Relaxed structures: P63/mmc NiAs(10-10) on I4/mmm La2BiO2(101)

8 cells of NiAs(10-10) on 5 of La2BiO2(101), with [1-213] along [1-5-1]; the film is strained by +2.3% and +1.5% in the plane and −1.7% along its normal. The learned potential PET-MAD placed the film on the substrate, for up to three pairs of terminations. DFT then relaxed up to 6 Å on each side of the interface, with the rest of the substrate held and the rest of the film rigid, and the same atoms of each slab alone.

The interface (64 As, 15 Bi, 30 La, 64 Ni and 30 O atoms), relaxed in r2SCAN+rVV10:
203
Lattice="-10.1445 -7.3502 0 10.1445 -7.3502 0 0 0 35.84" pbc="T T F"
Bi -4.062 -11.684 6.723
Bi -0.004 -11.684 6.723
Bi 4.054 -11.684 6.723
Bi -2.033 -4.334 6.723
Bi 2.025 -4.334 6.723
O -6.085 -8.105 6.842
O -2.028 -8.105 6.842
O 2.03 -8.105 6.842
O 6.088 -8.105 6.842
O 0.001 -0.755 6.842
La -8.114 -7.08 7.024
La -4.057 -7.08 7.024
La 0.001 -7.08 7.024
La 4.059 -7.08 7.024
La 8.117 -7.08 7.024
La -6.087 -9.683 8.521
La -2.029 -9.683 8.521
La 2.029 -9.683 8.521
La 6.087 -9.683 8.521
La 0 -2.332 8.521
O -8.115 -8.489 8.878
O -4.057 -8.489 8.878
O 0.001 -8.489 8.878
O 4.059 -8.489 8.878
O 8.116 -8.489 8.878
Bi 0.001 -12.476 9.632
Bi -6.086 -5.125 9.632
Bi -2.028 -5.125 9.632
Bi 2.03 -5.125 9.632
Bi 6.088 -5.125 9.632
O -6.085 -9.055 10.861
O -2.027 -9.055 10.861
O 2.03 -9.055 10.861
O 6.088 -9.055 10.861
O 0.001 -1.705 10.861
La -8.116 -7.897 11.134
La -4.058 -7.897 11.134
La 0 -7.897 11.134
La 4.058 -7.897 11.134
La 8.116 -7.897 11.134
La -2.031 -10.803 12.379
La 2.037 -10.785 12.415
La 4.058 -3.454 12.379
La -0.003 -3.439 12.411
La -4.055 -3.421 12.462
O -4.057 -9.671 12.783
O 0.013 -9.658 12.799
O 4.075 -9.63 12.821
O -2.04 -2.278 12.82
O 2.017 -2.312 12.799
Bi 6.089 -6.329 13.62
Bi 0.146 -13.675 13.665
Bi 1.929 -6.329 13.652
Bi -5.914 -6.258 13.794
Bi -2.231 -6.257 13.789
O -6.097 -10.194 14.665
O -2.016 -10.191 14.663
O 2.081 -10.185 14.741
O -0.047 -2.845 14.736
O 6.092 -10.158 14.876
La -4.057 -9.174 15.128
La -0.009 -9.15 15.107
La 4.038 -8.983 15.051
La 2.037 -1.813 15.12
La -2.002 -1.638 15.052
La -2.05 -12.132 16.031
La 4.084 -4.788 16.026
La 1.957 -12.121 16.149
La 0.076 -4.79 16.127
O -4.054 -11.145 16.299
O 0.044 -11.136 16.298
O 1.987 -3.803 16.299
La -4.051 -4.63 16.396
O 4.019 -10.822 16.65
O -1.978 -3.477 16.654
As 3.553 -6.944 18.182
As 8.69 -6.941 18.175
As -6.516 -6.808 18.158
As -1.53 -6.815 18.159
As -1.598 -10.354 18.429
As 3.673 -3.002 18.425
As 3.624 -10.539 18.465
As -1.537 -3.189 18.459
Ni -0.214 -1.337 19.242
Ni -0.283 -12.369 19.259
Ni 2.315 -12.359 19.299
Ni -2.732 -12.342 19.328
Ni 2.312 -8.684 19.261
Ni -7.785 -8.594 19.292
Ni -0.268 -8.605 19.292
Ni 4.834 -8.645 19.3
Ni 7.409 -8.642 19.303
Ni -0.223 -5.008 19.291
Ni 2.376 -5.024 19.262
Ni 4.826 -4.989 19.322
Ni -5.291 -8.582 19.359
Ni -2.761 -8.573 19.364
Ni -5.306 -4.996 19.375
Ni -2.743 -5.003 19.379
As -4.025 -10.48 20.049
As 6.118 -6.826 20.049
As 0.939 -10.504 20.063
As -9.131 -6.824 20.05
As -4.033 -6.78 20.146
As 1.071 -6.825 20.05
As 1.156 -3.153 20.058
As -4.02 -3.132 20.133
As -1.483 -12.328 21.297
As 3.56 -8.657 21.297
As -6.575 -8.65 21.318
As -1.476 -8.65 21.32
As -6.61 -4.984 21.341
As -1.435 -4.982 21.339
As 3.58 -4.978 21.295
As -1.456 -1.307 21.293
Ni -0.214 -14.148 22.215
Ni -5.281 -10.494 22.243
Ni -2.77 -10.496 22.244
Ni -0.212 -10.503 22.224
Ni 2.303 -10.485 22.245
Ni 4.848 -10.498 22.246
Ni -7.845 -6.825 22.243
Ni -5.299 -6.794 22.246
Ni -2.75 -6.79 22.241
Ni -0.204 -6.826 22.245
Ni 2.31 -6.8 22.215
Ni 4.854 -6.825 22.218
Ni 7.387 -6.828 22.216
Ni 2.306 -3.153 22.22
Ni -2.752 -3.147 22.244
Ni -0.207 -3.135 22.248
As 1.048 -12.329 23.21
As -4.024 -8.654 23.21
As 1.048 -8.654 23.21
As 6.12 -8.654 23.21
As -4.024 -4.979 23.21
As 1.048 -4.979 23.21
As 6.12 -4.979 23.21
As 1.048 -1.303 23.21
As -1.488 -10.491 24.278
As 3.584 -10.491 24.278
As -6.561 -6.816 24.278
As -1.488 -6.816 24.278
As 3.584 -6.816 24.278
As 8.656 -6.816 24.278
As -1.488 -3.141 24.278
As 3.584 -3.141 24.278
Ni -2.748 -12.33 25.262
Ni -0.229 -12.325 25.261
Ni 2.324 -12.33 25.262
Ni -7.821 -8.655 25.262
Ni -5.301 -8.65 25.261
Ni -2.748 -8.655 25.262
Ni -0.229 -8.65 25.261
Ni 2.324 -8.655 25.262
Ni 4.844 -8.65 25.261
Ni 7.396 -8.655 25.262
Ni -5.301 -4.975 25.261
Ni -2.749 -4.98 25.262
Ni -0.229 -4.975 25.261
Ni 2.324 -4.98 25.262
Ni 4.844 -4.975 25.261
Ni -0.229 -1.3 25.261
As -4.025 -10.491 26.178
As 1.047 -10.491 26.178
As -9.098 -6.816 26.178
As -4.025 -6.816 26.178
As 1.047 -6.816 26.178
As 6.119 -6.816 26.178
As -4.025 -3.141 26.178
As 1.047 -3.141 26.178
As -1.489 -12.33 27.431
As -6.561 -8.655 27.431
As -1.489 -8.655 27.431
As 3.583 -8.655 27.431
As -6.561 -4.98 27.431
As -1.489 -4.98 27.431
As 3.583 -4.98 27.431
As -1.489 -1.305 27.431
Ni -0.177 -14.168 28.155
Ni -5.249 -10.493 28.155
Ni -2.804 -10.491 28.154
Ni -0.177 -10.493 28.155
Ni 2.268 -10.491 28.154
Ni 4.896 -10.493 28.155
Ni -7.876 -6.816 28.154
Ni -5.249 -6.818 28.155
Ni -2.804 -6.816 28.154
Ni -0.177 -6.818 28.155
Ni 2.268 -6.816 28.154
Ni 4.896 -6.818 28.155
Ni 7.341 -6.816 28.154
Ni -2.804 -3.141 28.154
Ni -0.176 -3.143 28.155
Ni 2.269 -3.141 28.154
As 1.046 -12.329 29.172
As -4.026 -8.654 29.172
As 1.047 -8.654 29.172
As 6.119 -8.654 29.172
As -4.026 -4.979 29.172
As 1.047 -4.979 29.172
As 6.119 -4.979 29.172
As 1.047 -1.304 29.172

The strained slab of P63/mmc NiAs(10-10) alone (64 As and 64 Ni atoms), relaxed in r2SCAN+rVV10:
128
Lattice="-10.1445 -7.3502 0 10.1445 -7.3502 0 0 0 24" pbc="T T F"
As -1.491 -10.503 6.56
As 3.584 -10.503 6.56
As -6.557 -6.828 6.56
As -1.483 -6.827 6.56
As 3.588 -6.828 6.56
As 8.659 -6.829 6.56
As -1.49 -3.153 6.561
As 3.579 -3.153 6.56
Ni -2.718 -12.344 7.579
Ni -0.257 -12.338 7.581
Ni 2.353 -12.341 7.58
Ni -7.79 -8.662 7.58
Ni -5.329 -8.67 7.581
Ni -2.718 -8.663 7.58
Ni -0.258 -8.667 7.58
Ni 2.353 -8.665 7.581
Ni 4.815 -8.665 7.58
Ni 7.426 -8.666 7.582
Ni -5.33 -4.99 7.58
Ni -2.719 -4.994 7.581
Ni -0.257 -4.986 7.582
Ni 2.354 -4.995 7.58
Ni 4.816 -4.987 7.582
Ni -0.257 -1.315 7.581
As -4.019 -10.503 8.3
As 1.049 -10.503 8.3
As -9.097 -6.827 8.3
As -4.027 -6.829 8.3
As 1.045 -6.828 8.3
As 6.119 -6.828 8.3
As -4.024 -3.154 8.299
As 1.052 -3.152 8.299
As -1.488 -12.34 9.562
As -6.56 -8.665 9.561
As -1.487 -8.665 9.562
As 3.585 -8.665 9.561
As -6.561 -4.989 9.561
As -1.489 -4.989 9.562
As 3.583 -4.99 9.562
As -1.487 -1.315 9.562
Ni -0.212 -14.177 10.495
Ni -5.284 -10.502 10.494
Ni -2.764 -10.502 10.494
Ni -0.212 -10.502 10.494
Ni 2.308 -10.502 10.493
Ni 4.86 -10.502 10.495
Ni -7.836 -6.827 10.493
Ni -5.284 -6.827 10.495
Ni -2.764 -6.828 10.493
Ni -0.212 -6.826 10.495
Ni 2.308 -6.828 10.494
Ni 4.86 -6.826 10.495
Ni 7.381 -6.828 10.494
Ni -2.764 -3.152 10.494
Ni -0.212 -3.152 10.494
Ni 2.308 -3.152 10.495
As 1.048 -12.34 11.462
As -4.024 -8.665 11.462
As 1.048 -8.665 11.462
As 6.12 -8.665 11.462
As -4.024 -4.989 11.462
As 1.048 -4.989 11.462
As 6.12 -4.989 11.462
As 1.048 -1.314 11.462
As -1.488 -10.502 12.53
As 3.584 -10.502 12.53
As -6.56 -6.827 12.53
As -1.488 -6.827 12.53
As 3.584 -6.827 12.53
As 8.656 -6.827 12.53
As -1.488 -3.152 12.53
As 3.584 -3.152 12.53
Ni -2.748 -12.341 13.515
Ni -0.229 -12.336 13.514
Ni 2.324 -12.341 13.515
Ni -7.821 -8.666 13.515
Ni -5.301 -8.661 13.514
Ni -2.748 -8.666 13.515
Ni -0.229 -8.661 13.514
Ni 2.324 -8.666 13.515
Ni 4.844 -8.661 13.514
Ni 7.396 -8.666 13.515
Ni -5.301 -4.986 13.514
Ni -2.748 -4.991 13.515
Ni -0.229 -4.986 13.514
Ni 2.324 -4.991 13.515
Ni 4.844 -4.986 13.514
Ni -0.229 -1.311 13.514
As -4.025 -10.502 14.431
As 1.047 -10.502 14.431
As -9.097 -6.827 14.431
As -4.025 -6.827 14.431
As 1.047 -6.827 14.431
As 6.119 -6.827 14.431
As -4.025 -3.152 14.431
As 1.047 -3.152 14.431
As -1.489 -12.341 15.684
As -6.561 -8.666 15.684
As -1.489 -8.666 15.684
As 3.583 -8.666 15.684
As -6.561 -4.991 15.684
As -1.489 -4.991 15.684
As 3.583 -4.991 15.684
As -1.489 -1.316 15.684
Ni -0.176 -14.179 16.408
Ni -5.249 -10.504 16.408
Ni -2.804 -10.502 16.406
Ni -0.176 -10.504 16.408
Ni 2.269 -10.502 16.406
Ni 4.896 -10.504 16.408
Ni -7.876 -6.827 16.406
Ni -5.249 -6.829 16.408
Ni -2.804 -6.827 16.406
Ni -0.176 -6.829 16.408
Ni 2.269 -6.827 16.406
Ni 4.896 -6.829 16.408
Ni 7.341 -6.827 16.406
Ni -2.804 -3.152 16.406
Ni -0.176 -3.154 16.408
Ni 2.269 -3.152 16.406
As 1.047 -12.34 17.424
As -4.026 -8.665 17.424
As 1.047 -8.665 17.424
As 6.119 -8.665 17.424
As -4.026 -4.99 17.424
As 1.047 -4.99 17.424
As 6.119 -4.99 17.424
As 1.047 -1.315 17.424

The interface (64 As, 15 Bi, 30 La, 64 Ni and 30 O atoms), relaxed in r2SCAN+rVV10:
203
Lattice="-10.1445 -7.3502 0 10.1445 -7.3502 0 0 0 38.4" pbc="T T F"
O -6.088 -7.838 7.624
O -2.03 -7.838 7.624
O 2.028 -7.838 7.624
O 6.086 -7.838 7.624
O -0.001 -0.488 7.624
La -8.117 -6.81 8.043
La -4.06 -6.81 8.043
La -0.002 -6.81 8.043
La 4.056 -6.81 8.043
La 8.114 -6.81 8.043
La -6.088 -9.57 9.305
La -2.03 -9.57 9.305
La 2.028 -9.57 9.305
La 6.085 -9.57 9.305
La -0.001 -2.219 9.305
O -8.118 -8.414 9.583
O -4.06 -8.414 9.583
O -0.002 -8.414 9.583
O 4.055 -8.414 9.583
O 8.113 -8.414 9.583
Bi -0.002 -12.284 10.151
Bi -6.089 -4.934 10.151
Bi -2.031 -4.934 10.151
Bi 2.027 -4.934 10.151
Bi 6.084 -4.934 10.151
O -6.087 -8.978 11.524
O -2.029 -8.978 11.524
O 2.029 -8.978 11.524
O 6.086 -8.978 11.524
O 0 -1.628 11.524
La -8.117 -7.819 11.955
La -4.059 -7.819 11.955
La -0.001 -7.819 11.955
La 4.057 -7.819 11.955
La 8.114 -7.819 11.955
La -2.052 -10.886 13.037
La 2.053 -10.905 13.023
La -4.061 -3.464 13.132
La 4.056 -3.43 13.169
O 0 -9.73 13.313
La -0.003 -3.382 13.284
O 4.053 -9.662 13.391
O -4.049 -9.639 13.408
O -2.043 -2.245 13.476
O 2.033 -2.238 13.485
Bi -0.03 -13.577 14.411
Bi -5.935 -6.228 14.457
Bi 5.834 -6.222 14.525
Bi -1.793 -6.205 14.576
Bi 1.964 -6.199 14.558
O -2.041 -10.311 15.291
O 2.043 -10.339 15.281
O 6.057 -10.179 15.371
O -6.056 -10.116 15.405
O -0.012 -2.675 15.519
La 0.01 -9.286 15.634
La -3.987 -9.074 15.756
La 4 -9.14 15.753
La -2.097 -1.608 15.804
La 2.065 -1.579 15.804
La -2.03 -11.963 17.024
La 2.025 -12.011 16.988
La -4.072 -4.492 17.099
O 0.006 -10.983 17.195
O 4.022 -10.918 17.21
O -4.005 -10.834 17.231
La 4.079 -4.386 17.183
O -2.124 -3.349 17.254
O 2.091 -3.312 17.263
La -0.013 -3.962 17.687
Bi 1.599 -7.214 17.799
Bi -1.491 -7.248 17.885
Bi 5.388 -7.446 18.539
Bi -0.043 -0.164 18.505
Bi -5.469 -7.467 18.551
As -2.61 -9.264 19.872
As 2.543 -9.257 19.87
As -7.613 -9.16 19.868
As 7.573 -9.162 19.862
As -7.614 -5.572 19.947
As 7.533 -5.572 19.95
As -2.676 -5.452 19.905
As 2.609 -5.451 19.924
Ni -3.846 -7.401 20.81
Ni -1.358 -7.369 20.822
Ni 1.296 -7.37 20.828
Ni 3.782 -7.401 20.819
Ni -8.901 -7.393 20.908
Ni 8.831 -7.387 20.915
Ni -1.314 -3.773 20.942
Ni -3.83 -11.103 20.986
Ni 3.758 -11.107 20.982
Ni -1.347 -11.011 20.961
Ni 1.275 -11.009 20.962
Ni 6.331 -7.358 21.039
Ni -6.398 -7.344 21.046
Ni 1.242 -3.779 20.956
Ni -3.798 -3.595 20.969
Ni 3.733 -3.595 20.97
As -0.034 -9.171 21.68
As -0.037 -5.593 21.735
As -0.033 -12.852 21.756
As -5.065 -9.207 21.791
As 4.994 -9.211 21.788
As -5.042 -5.511 21.792
As 4.978 -5.515 21.798
As -0.036 -1.913 21.768
As -2.562 -11.056 22.944
As 2.496 -11.056 22.941
As -2.585 -7.38 22.879
As 2.516 -7.38 22.883
As -2.565 -3.691 22.941
As 2.5 -3.692 22.944
As -7.697 -7.38 22.96
As 7.621 -7.381 22.96
Ni -1.295 -9.197 23.844
Ni 1.226 -9.201 23.843
Ni -1.301 -5.555 23.849
Ni 1.231 -5.554 23.849
Ni -1.294 -12.881 23.884
Ni 1.226 -12.878 23.886
Ni -6.373 -9.201 23.892
Ni -3.834 -9.222 23.89
Ni 3.765 -9.22 23.889
Ni 6.304 -9.207 23.889
Ni -6.372 -5.551 23.881
Ni 6.304 -5.551 23.884
Ni -3.835 -5.533 23.892
Ni 3.767 -5.533 23.897
Ni -1.293 -1.874 23.889
Ni 1.224 -1.879 23.894
As -0.035 -11.052 24.863
As -5.107 -7.377 24.863
As -0.035 -7.377 24.863
As 5.038 -7.377 24.863
As -5.107 -3.702 24.863
As -0.034 -3.702 24.863
As 5.038 -3.702 24.863
As -0.035 -0.027 24.863
As -2.571 -9.215 25.931
As 2.501 -9.215 25.931
As -7.643 -5.54 25.931
As -2.571 -5.54 25.931
As 2.501 -5.54 25.931
As 7.574 -5.54 25.931
As -2.571 -1.864 25.931
As 2.501 -1.864 25.931
Ni -3.831 -11.054 26.915
Ni 1.241 -11.054 26.915
Ni -1.311 -11.049 26.914
Ni 3.761 -11.049 26.914
Ni -8.903 -7.379 26.915
Ni -6.383 -7.374 26.914
Ni -3.831 -7.379 26.915
Ni -1.311 -7.374 26.914
Ni 1.241 -7.379 26.915
Ni 3.761 -7.374 26.914
Ni 6.313 -7.379 26.915
Ni 8.833 -7.374 26.914
Ni -3.831 -3.704 26.915
Ni -1.311 -3.699 26.914
Ni 1.241 -3.704 26.915
Ni 3.761 -3.699 26.914
As -0.036 -12.89 27.831
As -5.108 -9.215 27.831
As -0.036 -9.215 27.831
As 5.037 -9.215 27.831
As -5.108 -5.54 27.831
As -0.036 -5.54 27.831
As 5.037 -5.54 27.831
As -0.035 -1.865 27.831
As -2.572 -11.054 29.085
As 2.501 -11.054 29.085
As -7.644 -7.378 29.085
As -2.572 -7.378 29.085
As 2.501 -7.378 29.085
As 7.573 -7.378 29.085
As -2.572 -3.703 29.085
As 2.501 -3.703 29.085
Ni -1.259 -12.892 29.809
Ni 1.186 -12.889 29.807
Ni -6.331 -9.217 29.809
Ni -3.886 -9.214 29.807
Ni -1.259 -9.217 29.809
Ni 1.186 -9.214 29.807
Ni 3.813 -9.217 29.809
Ni 6.258 -9.214 29.807
Ni -6.331 -5.542 29.809
Ni -3.886 -5.539 29.807
Ni -1.259 -5.542 29.809
Ni 1.186 -5.539 29.807
Ni 3.813 -5.542 29.809
Ni 6.258 -5.539 29.807
Ni -1.259 -1.866 29.809
Ni 1.186 -1.864 29.807
As -0.036 -11.053 30.825
As -5.108 -7.378 30.825
As -0.036 -7.378 30.825
As 5.036 -7.378 30.825
As -5.108 -3.703 30.825
As -0.036 -3.703 30.825
As 5.036 -3.703 30.825
As -0.036 -0.028 30.825
